Relaxed structures from a DFT study of these cases:
- an O vacancy with added S near the interface of amorphous HfO2 on amorphous In3GaZn2O8
- an O vacancy near the interface of amorphous HfO2 on amorphous In3GaZn2O8

They can include metastable forms and reference structures, such as a clean host or a free molecule. Learned potentials proposed many of the starting structures, and made any amorphous part.

A periodic cell (Ga10Hf40In30O159SZn20, charge +3, net moment 1 μB), relaxed in HSE06:
260
Lattice="11 0 0 0 11 0 0 0 26.6804" pbc="T T T"
O 4.386 5.784 0.344
In 1.74 9.249 0.294
O 5.091 0.01 0.529
O 3.498 8.286 0.732
Ga 0.839 4.078 0.755
In 9.649 1.824 0.947
O 10.52 5.393 0.913
Zn 5.072 1.871 1.1
O 0.435 7.774 1.123
O 7.043 5.306 1.418
Zn 6.92 7.394 1.437
O 7.465 9.671 1.48
O 8.877 7.355 1.573
In 9.638 9.398 1.8
O 0.607 2.593 1.91
O 0.718 10.197 1.931
In 1.897 0.936 1.962
O 1.954 5.058 1.974
In 4.855 9.514 1.967
In 3.673 6.523 2.111
Zn 7.23 0.407 2.293
In 8.907 5.266 2.332
O 3.564 2.148 2.423
Zn 5.938 4.125 2.416
Ga 0.751 6.455 2.41
O 9.259 0.414 2.474
O 6.44 2.27 2.505
O 9.177 3.207 2.748
O 5.393 7.625 2.775
O 3.123 10.402 2.951
Zn 3.027 3.811 3.264
O 2.137 7.338 3.294
O 4.612 5.027 3.444
O 5.776 10.695 3.549
O 10.512 5.94 3.658
In 1.566 9.23 3.739
Zn 4.238 0.864 3.82
Zn 7.784 2.419 3.925
O 10.281 9.085 3.905
In 0.001 3.368 3.964
O 7.911 5.621 4.223
O 0.672 1.289 4.293
In 9.964 0.114 4.501
In 5.766 6.555 4.641
In 9.24 7.373 4.652
O 1.852 3.931 4.773
O 8.02 0.643 4.903
O 7.277 8.055 4.919
In 6.62 9.902 5.291
O 3.492 1.329 5.486
O 7.057 3.062 5.632
O 9.791 3.642 5.616
Ga 8.086 4.621 5.807
O 3.849 6.862 5.755
O 1.869 9.194 5.81
In 1.535 1.202 6.218
In 2.592 5.224 6.199
O 6.307 5.442 6.303
O 4.746 9.681 6.374
O 10.684 0.021 6.521
O 9.9 7.879 6.55
Ga 3.382 8.419 6.59
Zn 5.479 3.55 6.79
Ga 4.264 0.403 6.876
In 7.623 1.399 6.86
Zn 0.287 9.156 6.946
O 7.43 10.347 7.172
O 5.583 1.552 7.406
O 8.79 5.254 7.444
O 3.81 4.177 7.462
O 0.998 5.459 7.47
In 10.534 3.933 7.616
O 2.731 0.347 7.874
O 0.813 2.25 7.923
Ga 9.141 6.993 7.914
O 9.05 2.256 8.031
Zn 6.391 6.011 8.086
O 2.936 8.075 8.41
In 10.305 0.548 8.541
O 7.532 7.5 8.723
O 6.335 4.067 8.793
O 0.499 9.712 8.877
Zn 1.393 6.638 8.959
In 6.976 9.578 8.993
Zn 2.134 2.006 9.328
O 10.374 6.929 9.29
Zn 5.423 1.292 9.401
In 2.62 9.917 9.447
In 4.325 4.425 9.479
O 9.022 9.952 9.629
O 4.986 10.367 9.557
In 7.983 3.266 9.657
O 5.284 6.397 9.706
O 7.281 1.276 9.829
O 3.995 2.442 9.898
O 9.887 4.159 9.856
O 2.678 5.591 10.184
Ga 10.51 8.724 10.235
O 10.295 1.192 10.509
In 3.694 7.344 10.63
O 2.26 0.5 10.712
O 1.298 7.849 10.74
Ga 9.723 5.866 10.795
In 6.922 7.038 10.942
O 1.614 2.997 11.124
O 6.628 9.074 11.105
In 8.492 0.304 11.188
O 7.954 5.278 11.344
O 9.132 7.637 11.295
O 3.5 9.163 11.509
Ga 5.131 10.116 11.544
In 10.606 2.997 11.578
Zn 0.702 0.354 11.788
In 3.55 1.907 11.917
O 8.436 2.494 11.947
In 2.044 4.791 12.035
O 10.785 9.646 11.998
O 5.407 0.873 12.197
O 4.009 4.021 12.175
O 10.761 5.158 12.208
O 5.124 6.813 12.419
In 1.345 8.355 12.757
O 10.833 1.499 13.118
In 9.095 8.692 13.086
O 8.112 10.568 13.059
Ga 4.838 5.192 13.261
Zn 8.019 5.317 13.308
O 2.15 6.443 13.418
O 2.625 0.981 13.547
S 7.956 2.652 13.452
O 5.248 9.872 13.634
O 7.625 7.348 13.828
O 1.247 3.901 13.933
O 6.392 4.51 13.932
O 10.661 7.572 13.899
Zn 5.769 8.023 13.868
Hf 6.376 0.496 14.211
Hf 0.229 5.675 14.286
Zn 3.423 10.368 14.319
O 2.273 8.782 14.613
Zn 9.783 0.688 14.674
Hf 1.216 2.006 14.656
O 4.149 5.323 15.013
O 9.335 5.262 15.02
O 5.176 2.005 15.106
O 8.079 0.407 15.425
Hf 3.078 7.049 15.408
O 0.489 10.966 15.385
O 10.429 2.446 15.563
Zn 7.985 6.711 15.626
O 4.89 7.991 15.639
Hf 5.677 3.986 15.839
O 1.299 6.087 15.967
O 2.441 2.366 16.224
O 5.842 10.828 16.176
O 7.42 2.869 16.331
O 3.122 10.717 16.276
Hf 9.255 3.721 16.509
O 6.675 5.563 16.532
Hf 1.37 9.809 16.697
Hf 4.304 1.237 16.852
O 7.677 8.038 16.98
Hf 5.788 8.985 17.185
Hf 7.74 0.931 17.317
O 2.545 7.893 17.308
O 4.519 3.481 17.393
O 10.775 8.256 17.382
O 0.167 4.232 17.535
O 9.454 10.775 17.715
Hf 2.055 3.369 17.894
Hf 0.881 6.603 17.93
O 8.767 4.931 18.041
O 9.223 2.23 18.159
O 5.914 1.332 18.301
Hf 9.044 8.863 18.362
Hf 7.061 6.071 18.457
O 5.373 7.46 18.481
O 4.514 9.939 18.53
O 7.205 10.073 18.493
O 1.272 10.751 18.461
O 3.334 1.884 18.682
O 2.254 5.197 18.804
O 0.869 2.243 19.088
Hf 10.492 0.654 19.239
Hf 10.123 3.798 19.423
O 6.026 4.782 19.374
Hf 5.205 3.005 19.497
O 8.368 7.282 19.523
Hf 3.71 8.206 19.494
O 10.744 5.933 19.563
O 1.563 7.716 19.721
O 10.076 9.522 19.975
Hf 5.913 10.762 20.048
Hf 2.496 0.724 20.137
O 6.816 2.407 20.503
O 8.665 4.58 20.605
O 4.506 1.076 20.737
O 9.825 2.042 20.659
O 3.665 6.612 20.744
Hf 1.585 5.784 20.761
O 2.703 9.756 20.75
O 5.075 9.09 20.927
O 0.616 0.247 21.003
O 0.476 4.046 21.066
O 4.291 3.725 21.184
Hf 9.33 6.378 21.174
Hf 0.708 9.121 21.229
O 7.358 10.636 21.363
O 2.285 1.97 21.744
O 0.162 7.019 21.893
Hf 7.539 3.486 21.958
Hf 0.283 2.174 22.12
O 8.073 7.625 22.119
Hf 4.448 5.514 22.309
O 6.457 5.206 22.395
O 2.296 5.647 22.62
Hf 4.161 2.178 22.692
Hf 3.918 9.164 22.655
Hf 8.224 9.541 22.685
O 1.985 8.596 22.838
O 10.247 9.424 22.79
O 8.912 5.354 23.025
O 4.214 0.065 23.133
O 6.231 2.376 23.221
O 8.952 2.623 23.236
O 4.836 7.401 23.295
O 0.593 0.705 23.723
O 4.079 4.057 23.68
O 0.459 3.279 23.83
Hf 7.305 6.589 23.815
Hf 1.386 6.91 23.891
O 8.645 10.925 24.243
O 7.308 8.65 24.281
O 3.224 1.839 24.581
Hf 9.745 4.24 24.558
Hf 7.561 1.707 24.651
Hf 10.533 10.264 24.711
O 6.158 0.213 24.932
O 10.967 5.93 24.92
O 3.784 9.218 24.858
O 5.789 5.822 25.001
O 2.841 6.337 25.092
Hf 4.151 0.136 25.287
Hf 1.19 1.916 25.27
O 0.62 8.528 25.256
O 8.044 3.52 25.433
O 8.47 6.218 25.456
Hf 3.86 4.354 25.644
Hf 4.537 7.41 25.614
Hf 7.315 9.915 26.093
O 10.881 0.572 26.206
O 10.6 3.126 26.201
O 9.32 9.157 26.217
O 2.171 3.524 26.288
Zn 6.775 4.675 26.3
O 5.279 3.198 26.422
Hf 10.05 7.123 26.378
O 2.407 0.297 26.528
O 7.975 0.978 26.612
O 6.076 8.317 26.579

A periodic cell (Ga10Hf40In30O159SZn20, charge +2), relaxed in HSE06:
260
Lattice="11 0 0 0 11 0 0 0 26.6804" pbc="T T T"
O 4.381 5.78 0.344
In 1.739 9.25 0.292
O 5.09 0.008 0.528
O 3.496 8.283 0.732
Ga 0.841 4.076 0.755
O 10.523 5.393 0.917
In 9.649 1.823 0.95
Zn 5.081 1.871 1.099
O 0.43 7.777 1.122
O 7.043 5.301 1.424
Zn 6.92 7.391 1.441
O 7.468 9.669 1.479
O 8.876 7.35 1.574
In 9.641 9.394 1.802
O 0.607 2.593 1.909
O 0.723 10.196 1.931
In 1.898 0.937 1.97
O 1.955 5.052 1.98
In 4.859 9.508 1.965
In 3.678 6.517 2.115
Zn 7.238 0.404 2.3
In 8.908 5.263 2.338
O 3.568 2.148 2.419
Zn 5.949 4.12 2.436
Ga 0.751 6.453 2.406
O 9.264 0.41 2.477
O 6.442 2.265 2.518
O 9.176 3.203 2.753
O 5.394 7.619 2.778
O 3.13 10.401 2.949
Zn 3.033 3.806 3.275
O 2.138 7.337 3.283
O 4.616 5.022 3.451
O 5.787 10.688 3.547
O 10.515 5.938 3.658
In 1.573 9.228 3.74
Zn 4.254 0.861 3.812
Zn 7.79 2.414 3.947
O 10.285 9.082 3.902
In 0.003 3.37 3.97
O 7.91 5.612 4.228
O 0.68 1.288 4.28
In 9.971 0.111 4.507
In 5.773 6.549 4.659
In 9.247 7.369 4.664
O 1.861 3.919 4.786
O 8.031 0.644 4.92
O 7.284 8.055 4.901
In 6.632 9.9 5.296
O 3.507 1.333 5.472
O 9.799 3.643 5.622
O 7.07 3.056 5.653
O 3.856 6.85 5.747
Ga 8.091 4.62 5.821
O 1.884 9.168 5.802
In 1.551 1.236 6.208
In 2.603 5.213 6.221
O 6.318 5.447 6.33
O 4.747 9.679 6.352
O 10.719 0.016 6.508
O 9.91 7.894 6.55
Ga 3.397 8.406 6.593
Zn 5.497 3.55 6.821
Ga 4.268 0.398 6.866
In 7.625 1.388 6.902
Zn 0.319 9.145 6.952
O 7.435 10.331 7.173
O 5.579 1.547 7.403
O 8.807 5.28 7.43
O 3.827 4.181 7.485
O 1.006 5.469 7.475
In 10.532 3.944 7.639
O 2.731 0.351 7.853
O 0.84 2.273 7.906
Ga 9.146 7.018 7.922
O 9.072 2.252 8.044
Zn 6.446 5.993 8.133
O 2.96 8.068 8.408
In 10.337 0.53 8.519
O 7.545 7.511 8.728
O 6.364 4.037 8.805
O 0.536 9.693 8.87
Zn 1.404 6.636 8.977
In 6.991 9.582 9.013
Zn 2.152 2.022 9.326
O 10.381 6.927 9.292
Zn 5.423 1.28 9.411
In 2.65 9.925 9.438
In 4.356 4.437 9.506
O 4.962 10.356 9.537
O 9.06 9.922 9.614
O 7.3 1.158 9.732
In 7.986 3.213 9.713
O 9.9 4.165 9.836
O 5.328 6.38 9.756
O 4.022 2.456 9.906
O 2.699 5.601 10.19
Ga 10.526 8.711 10.24
O 10.384 1.151 10.466
In 3.72 7.351 10.64
O 2.305 0.517 10.702
Ga 9.719 5.863 10.798
O 1.292 7.827 10.751
O 1.642 3.019 11.102
In 6.933 7.04 11.063
O 6.602 9.075 11.098
In 8.549 0.294 11.161
O 7.956 5.251 11.335
O 9.133 7.63 11.307
In 10.629 2.975 11.535
O 3.482 9.177 11.502
Ga 5.115 10.134 11.535
Zn 0.752 0.334 11.774
O 8.5 2.425 11.787
In 3.566 1.936 11.928
In 2.037 4.806 12.041
O 10.798 9.648 11.998
O 5.42 0.892 12.153
O 4.014 4.053 12.211
O 10.765 5.15 12.201
O 5.052 6.871 12.433
In 1.346 8.351 12.765
O 8.115 10.58 13.028
O 10.906 1.512 13.079
In 9.098 8.705 13.106
Zn 8.032 4.883 13.251
Ga 4.765 5.27 13.315
S 8.026 2.562 13.382
O 2.153 6.457 13.432
O 2.65 1.003 13.556
O 5.219 9.927 13.626
O 7.57 7.483 13.806
O 1.25 3.917 13.936
O 10.664 7.57 13.898
Zn 5.74 8.087 13.868
O 6.329 4.768 14.047
Hf 6.392 0.526 14.185
Hf 0.192 5.668 14.283
Zn 3.412 10.383 14.334
Zn 9.682 0.862 14.55
O 2.232 8.809 14.649
Hf 1.215 2.011 14.658
O 9.304 5.239 15.007
O 5.176 2.021 15.099
O 4.057 5.314 15.077
O 0.452 0.023 15.38
O 8.071 0.355 15.435
Hf 3.046 7.055 15.436
Zn 7.847 6.673 15.509
O 10.448 2.49 15.573
O 4.862 8.003 15.639
Hf 5.666 3.991 15.827
O 1.25 6.109 15.971
O 2.451 2.385 16.226
O 5.822 10.834 16.17
O 7.423 2.858 16.31
O 3.095 10.736 16.287
Hf 9.24 3.734 16.512
O 6.67 5.541 16.58
Hf 1.32 9.846 16.653
Hf 4.303 1.243 16.845
O 7.662 8.002 16.974
Hf 5.792 8.982 17.172
Hf 7.74 0.92 17.299
O 2.551 7.866 17.347
O 4.524 3.49 17.412
O 10.774 8.265 17.377
O 0.165 4.246 17.552
O 9.452 10.765 17.714
Hf 2.052 3.374 17.895
Hf 0.866 6.604 17.931
O 8.76 4.909 18.073
O 9.225 2.22 18.158
O 5.912 1.332 18.301
Hf 9.032 8.853 18.338
Hf 7.059 6.075 18.469
O 5.367 7.464 18.482
O 4.51 9.937 18.526
O 7.201 10.067 18.484
O 1.257 10.76 18.453
O 3.329 1.886 18.68
O 2.247 5.2 18.814
O 0.865 2.246 19.094
Hf 10.483 0.648 19.23
Hf 10.117 3.792 19.423
O 6.026 4.791 19.41
Hf 5.203 3.009 19.488
O 8.373 7.285 19.528
Hf 3.69 8.205 19.465
O 10.736 5.932 19.576
O 1.542 7.717 19.736
O 10.066 9.515 19.968
Hf 5.905 10.76 20.034
Hf 2.487 0.721 20.122
O 6.81 2.403 20.506
O 8.671 4.576 20.629
O 4.5 1.073 20.733
O 9.819 2.038 20.663
O 3.655 6.622 20.742
O 2.695 9.755 20.739
Hf 1.577 5.785 20.761
O 5.069 9.092 20.92
O 0.609 0.245 21
O 0.475 4.043 21.074
O 4.281 3.721 21.181
Hf 9.327 6.38 21.176
Hf 0.698 9.122 21.218
O 7.348 10.633 21.36
O 2.282 1.962 21.74
O 0.154 7.016 21.909
Hf 7.528 3.483 21.955
Hf 0.283 2.173 22.11
O 8.06 7.626 22.121
Hf 4.442 5.512 22.293
O 6.451 5.204 22.402
O 2.295 5.648 22.621
Hf 3.915 9.159 22.638
Hf 4.155 2.173 22.683
Hf 8.214 9.543 22.682
O 1.98 8.597 22.834
O 10.237 9.425 22.79
O 8.908 5.365 23.04
O 4.21 0.059 23.13
O 6.222 2.373 23.226
O 8.939 2.626 23.241
O 4.833 7.398 23.294
O 0.59 0.702 23.724
O 4.075 4.058 23.674
O 0.451 3.273 23.83
Hf 7.298 6.59 23.816
Hf 1.381 6.913 23.885
O 8.638 10.927 24.245
O 7.301 8.652 24.284
O 3.218 1.836 24.576
Hf 9.741 4.237 24.555
Hf 7.554 1.711 24.654
Hf 10.527 10.263 24.707
O 6.154 0.212 24.934
O 10.963 5.93 24.921
O 3.779 9.216 24.857
O 5.785 5.821 25.006
O 2.836 6.338 25.093
Hf 4.147 0.133 25.282
Hf 1.187 1.913 25.269
O 0.617 8.529 25.254
O 8.045 3.52 25.442
O 8.46 6.226 25.467
Hf 3.862 4.353 25.637
Hf 4.53 7.409 25.613
Hf 7.311 9.914 26.094
O 10.876 0.571 26.205
O 10.6 3.127 26.204
O 9.317 9.156 26.217
O 2.171 3.525 26.283
Zn 6.773 4.677 26.305
O 5.28 3.192 26.413
Hf 10.046 7.122 26.377
O 2.405 0.298 26.527
O 7.971 0.978 26.616
O 6.071 8.316 26.584

A periodic cell (Ga10Hf40In30O159SZn20, charge +2), relaxed in HSE06:
260
Lattice="11 0 0 0 11 0 0 0 26.6804" pbc="T T T"
O 4.352 5.769 0.341
In 1.722 9.249 0.29
O 5.072 0.001 0.529
O 3.476 8.277 0.731
Ga 0.839 4.077 0.752
O 10.514 5.391 0.919
In 9.648 1.822 0.963
Zn 5.08 1.869 1.083
O 0.409 7.786 1.132
O 7.026 5.307 1.443
Zn 6.919 7.404 1.441
O 7.449 9.652 1.484
O 8.872 7.35 1.608
In 9.637 9.388 1.81
O 0.603 2.595 1.912
O 0.72 10.2 1.935
In 1.892 0.937 1.975
O 1.946 5.051 1.979
In 4.848 9.503 1.967
In 3.67 6.509 2.118
Zn 7.233 0.399 2.293
In 8.898 5.259 2.342
O 3.564 2.149 2.401
Zn 5.938 4.111 2.439
Ga 0.742 6.454 2.403
O 9.256 0.399 2.479
O 6.423 2.258 2.529
O 9.167 3.197 2.764
O 5.381 7.615 2.772
O 3.125 10.4 2.951
Zn 3.024 3.799 3.265
O 2.131 7.331 3.286
O 4.608 5.015 3.455
O 5.784 10.685 3.542
O 10.519 5.923 3.66
In 1.573 9.224 3.744
Zn 4.261 0.869 3.791
O 10.295 9.082 3.911
Zn 7.775 2.406 3.953
In 10.998 3.386 3.971
O 7.919 5.601 4.238
O 0.661 1.303 4.287
In 9.967 0.109 4.512
In 5.788 6.543 4.643
In 9.254 7.363 4.657
O 1.863 3.916 4.783
O 8.027 0.64 4.918
O 7.292 8.051 4.863
In 6.634 9.888 5.285
O 3.483 1.335 5.44
O 9.83 3.687 5.644
O 7.1 3.048 5.674
O 3.877 6.854 5.735
Ga 8.107 4.62 5.839
O 1.886 9.149 5.808
In 1.541 1.253 6.209
In 2.626 5.222 6.19
O 6.325 5.449 6.321
O 4.745 9.678 6.331
O 10.72 0.016 6.515
O 9.902 7.886 6.55
Ga 3.408 8.401 6.587
Ga 4.248 0.394 6.819
Zn 5.508 3.542 6.803
In 7.623 1.349 6.915
Zn 0.315 9.139 6.946
O 7.461 10.287 7.15
O 5.568 1.522 7.363
O 1.039 5.512 7.446
O 3.826 4.164 7.455
O 8.79 5.279 7.474
In 10.593 3.979 7.633
O 2.737 0.356 7.844
O 0.856 2.278 7.918
Ga 9.133 7.033 7.935
O 9.094 2.239 8.019
Zn 6.447 6.009 8.114
O 3 8.065 8.413
In 10.351 0.523 8.532
O 6.35 3.997 8.75
O 7.533 7.549 8.736
O 0.57 9.703 8.862
Zn 1.408 6.633 8.978
In 7.043 9.68 9.054
O 10.393 6.976 9.285
Zn 5.404 1.268 9.361
Zn 2.126 2.017 9.37
In 2.679 9.931 9.423
In 4.351 4.423 9.469
O 7.271 0.958 9.586
In 8.071 3.295 9.567
O 4.919 10.339 9.597
O 5.33 6.357 9.731
O 9.117 9.941 9.681
O 10.039 4.204 9.776
O 4.024 2.443 9.903
O 2.711 5.587 10.185
Ga 10.556 8.727 10.23
O 10.42 1.163 10.478
In 3.737 7.354 10.579
O 2.343 0.48 10.739
O 1.338 7.839 10.725
Ga 9.776 5.857 10.791
In 6.977 7.054 10.982
O 7.954 5.224 11.108
O 6.656 9.105 11.138
In 8.519 0.437 11.161
O 1.631 2.956 11.165
O 9.127 7.595 11.316
O 8.42 2.563 11.529
In 10.577 3.003 11.564
O 3.527 9.104 11.586
Ga 5.133 10.109 11.557
Zn 0.739 0.322 11.739
In 3.587 1.936 11.921
In 2.036 4.791 12.041
O 10.851 9.606 12.028
O 5.463 0.891 12.223
O 4.019 4.054 12.182
O 10.898 5.214 12.15
Zn 7.595 3.916 12.525
O 5.262 6.814 12.454
In 1.387 8.274 12.758
O 10.872 1.452 13.099
In 9.153 8.704 13.06
O 8.229 10.698 13.069
Ga 4.883 5.212 13.272
O 2.223 6.418 13.497
O 2.703 1.002 13.585
O 5.234 9.875 13.654
O 6.36 4.258 13.814
O 10.703 7.499 13.895
Zn 5.823 8.031 13.928
O 1.307 3.847 13.956
O 7.691 7.718 14.064
Hf 6.353 0.463 14.219
S 9.434 3.749 14.225
Zn 9.71 0.555 14.446
Hf 0.247 5.63 14.406
Zn 3.429 10.319 14.36
Hf 1.267 1.935 14.604
O 2.212 8.798 14.661
O 5.226 1.993 15.084
O 4.351 5.405 15.057
O 10.151 2.699 15.309
O 0.403 0.097 15.437
O 8.057 0.594 15.38
Hf 3.099 7.039 15.43
Zn 8.323 6.838 15.588
O 4.864 8.046 15.656
Hf 5.796 3.949 15.786
O 1.54 5.849 16.015
O 9.971 5.894 16.113
O 2.364 2.371 16.244
O 5.834 10.815 16.162
O 3.077 10.766 16.279
O 7.139 5.386 16.426
O 7.375 2.846 16.529
Hf 9.066 4.002 16.734
Hf 1.331 9.801 16.687
Hf 4.311 1.268 16.851
O 7.604 7.971 17.074
Hf 5.768 8.998 17.197
Hf 7.757 0.964 17.327
O 4.58 3.441 17.302
O 2.437 7.914 17.285
O 10.742 8.311 17.381
O 0.078 4.127 17.623
O 9.439 10.75 17.699
Hf 0.66 6.49 17.764
Hf 1.993 3.371 17.909
O 9.268 2.194 18.175
O 5.899 1.302 18.321
O 8.617 4.801 18.433
Hf 7.02 6.141 18.386
O 5.278 7.434 18.417
Hf 9.005 8.867 18.38
O 4.466 9.933 18.521
O 7.186 10.066 18.508
O 1.269 10.716 18.463
O 3.344 1.934 18.678
O 2.162 5.22 18.757
O 0.897 2.177 19.135
Hf 10.487 0.61 19.241
O 5.927 4.855 19.271
Hf 3.599 8.194 19.435
Hf 5.218 3.036 19.456
Hf 10.11 3.714 19.541
O 8.316 7.257 19.538
O 10.688 5.899 19.561
O 1.481 7.736 19.733
O 10.02 9.535 19.996
Hf 5.873 10.725 20.045
Hf 2.496 0.719 20.106
O 6.822 2.501 20.49
O 4.504 1.068 20.729
O 9.836 1.962 20.705
Hf 1.537 5.81 20.7
O 3.614 6.607 20.693
O 2.693 9.741 20.738
O 8.783 4.501 20.853
O 5.046 9.056 20.901
O 0.634 0.214 21.003
O 0.531 4 21.073
O 4.302 3.718 21.164
Hf 9.284 6.381 21.199
Hf 0.692 9.106 21.219
O 7.311 10.66 21.376
O 2.296 1.938 21.739
O 0.105 7.01 21.902
Hf 7.462 3.504 22.023
Hf 0.317 2.138 22.128
O 8.026 7.651 22.126
Hf 4.399 5.519 22.268
O 6.419 5.241 22.389
O 2.264 5.667 22.579
Hf 3.898 9.151 22.626
Hf 4.152 2.166 22.677
Hf 8.197 9.566 22.688
O 1.96 8.584 22.828
O 10.217 9.431 22.8
O 4.209 0.048 23.125
O 8.862 5.431 23.138
O 6.192 2.366 23.266
O 8.897 2.641 23.283
O 4.809 7.396 23.284
O 4.041 4.061 23.648
O 0.602 0.688 23.736
O 0.44 3.255 23.834
Hf 7.261 6.623 23.837
Hf 1.352 6.897 23.874
O 7.279 8.682 24.286
O 8.626 10.945 24.261
O 3.219 1.834 24.573
Hf 9.732 4.216 24.559
Hf 7.535 1.719 24.7
Hf 10.511 10.258 24.715
O 6.142 0.212 24.949
O 10.928 5.927 24.926
O 3.753 9.211 24.855
O 5.747 5.809 25.003
O 2.812 6.326 25.074
Hf 4.136 0.125 25.278
Hf 1.186 1.903 25.287
O 0.6 8.524 25.254
O 8.049 3.529 25.492
O 8.386 6.296 25.535
Hf 3.867 4.34 25.621
Hf 4.493 7.404 25.618
Hf 7.294 9.908 26.102
O 10.864 0.57 26.213
O 10.601 3.121 26.211
O 9.304 9.162 26.228
O 2.171 3.522 26.283
Zn 6.776 4.716 26.312
O 5.291 3.183 26.392
Hf 10.022 7.119 26.383
O 2.392 0.301 26.522
O 7.952 0.977 26.648
O 6.05 8.306 26.574
